Relaxed crystal structures

PaCo4Te (R3m), relaxed in r2SCAN:
{"group": "R3m", "cell": {"a": 4.759, "c": 14.119}, "sites": [["Pa", "3a", 0, 0, 0], ["Co", "3a", 0, 0, 0.3764], ["Co", "9b", 0.1668, 0.8332, 0.2094], ["Te", "3a", 0, 0, 0.78]]}

PaCo4Sn (R3m), relaxed in r2SCAN:
{"group": "R3m", "cell": {"a": 4.858, "c": 13.146}, "sites": [["Pa", "3a", 0, 0, 0], ["Co", "3a", 0, 0, 0.3865], ["Co", "9b", 0.1654, 0.8346, 0.2141], ["Sn", "3a", 0, 0, 0.7652]]}

Y3Co7Au2 (Pmma), relaxed in r2SCAN:
{"group": "Pmma", "cell": {"a": 4.974, "b": 3.846, "c": 20.6}, "sites": [["Y", "2e", 0.25, 0, 0.1035], ["Y", "2e", 0.25, 0, 0.6868], ["Y", "2e", 0.25, 0, 0.4414], ["Co", "2b", 0, 0.5, 0], ["Co", "2e", 0.25, 0, 0.9677], ["Co", "2f", 0.25, 0.5, 0.8961], ["Co", "2e", 0.25, 0, 0.8232], ["Co", "4j", 0.0005, 0.5, 0.2091], ["Co", "2e", 0.25, 0, 0.2362], ["Au", "2f", 0.25, 0.5, 0.3298], ["Au", "2f", 0.25, 0.5, 0.5661]]}

Zr3Co11Cd2B2 (R-3m), relaxed in r2SCAN:
{"group": "R-3m", "cell": {"a": 4.894, "c": 32.871}, "sites": [["Zr", "3a", 0, 0, 0], ["Zr", "6c", 0, 0, 0.4528], ["Cd", "6c", 0, 0, 0.09], ["Co", "6c", 0, 0, 0.2276], ["Co", "9d", 0.5, 0, 0.5], ["Co", "18h", 0.4999, 0.5001, 0.0448], ["B", "6c", 0, 0, 0.334]]}

Co3ZnSn2 (P6/mmm), relaxed in r2SCAN:
{"group": "P6/mmm", "cell": {"a": 5.087, "c": 4.429}, "sites": [["Zn", "1a", 0, 0, 0], ["Co", "3f", 0.5, 0, 0], ["Sn", "2d", "1/3", "2/3", 0.5]]}

Co3ZnSn2 (P-6m2), relaxed in r2SCAN:
{"group": "P-6m2", "cell": {"a": 5.127, "c": 4.295}, "sites": [["Sn", "1a", 0, 0, 0], ["Co", "3j", 0.5079, 0.4921, 0], ["Sn", "1d", "1/3", "2/3", 0.5], ["Zn", "1f", "2/3", "1/3", 0.5]]}

Pa5Co22Sn3 (P3m1), relaxed in r2SCAN:
{"group": "P3m1", "cell": {"a": 4.836, "c": 21.13}, "sites": [["Pa", "1b", "1/3", "2/3", 0.1276], ["Pa", "1c", "2/3", "1/3", 0.3385], ["Pa", "1a", 0, 0, 0.55], ["Pa", "1a", 0, 0, 0.7174], ["Pa", "1a", 0, 0, 0.894], ["Sn", "1a", 0, 0, 0.0595], ["Sn", "1b", "1/3", "2/3", 0.2746], ["Sn", "1c", "2/3", "1/3", 0.4851], ["Co", "3d", 0.5008, 0.4992, -0.0005], ["Co", "1c", "2/3", "1/3", 0.1003], ["Co", "3d", 0.8318, 0.1682, 0.2048], ["Co", "1a", 0, 0, 0.3059], ["Co", "3d", 0.1638, 0.8362, 0.4122], ["Co", "1b", "1/3", "2/3", 0.5098], ["Co", "3d", 0.4994, 0.5006, 0.6121], ["Co", "1b", "1/3", "2/3", 0.7068], ["Co", "1c", "2/3", "1/3", 0.7049], ["Co", "3d", 0.4999, 0.5001, 0.8053], ["Co", "1b", "1/3", "2/3", 0.9073], ["Co", "1c", "2/3", "1/3", 0.9055]]}

PaCo5 (F-43m), relaxed in r2SCAN:
{"group": "F-43m", "cell": {"a": 6.844}, "sites": [["Pa", "4a", 0, 0, 0], ["Co", "4c", 0.25, 0.25, 0.25], ["Co", "16e", 0.6249, 0.6249, 0.6249]]}

MnCo4Sn (F-43m), relaxed in r2SCAN:
{"group": "F-43m", "cell": {"a": 6.81}, "sites": [["Sn", "4a", 0, 0, 0], ["Mn", "4c", 0.25, 0.25, 0.25], ["Co", "16e", 0.6241, 0.6241, 0.6241]]}

ThMnCo4 (F-43m), relaxed in r2SCAN:
{"group": "F-43m", "cell": {"a": 7.032}, "sites": [["Th", "4a", 0, 0, 0], ["Mn", "4c", 0.25, 0.25, 0.25], ["Co", "16e", 0.6244, 0.6244, 0.6244]]}
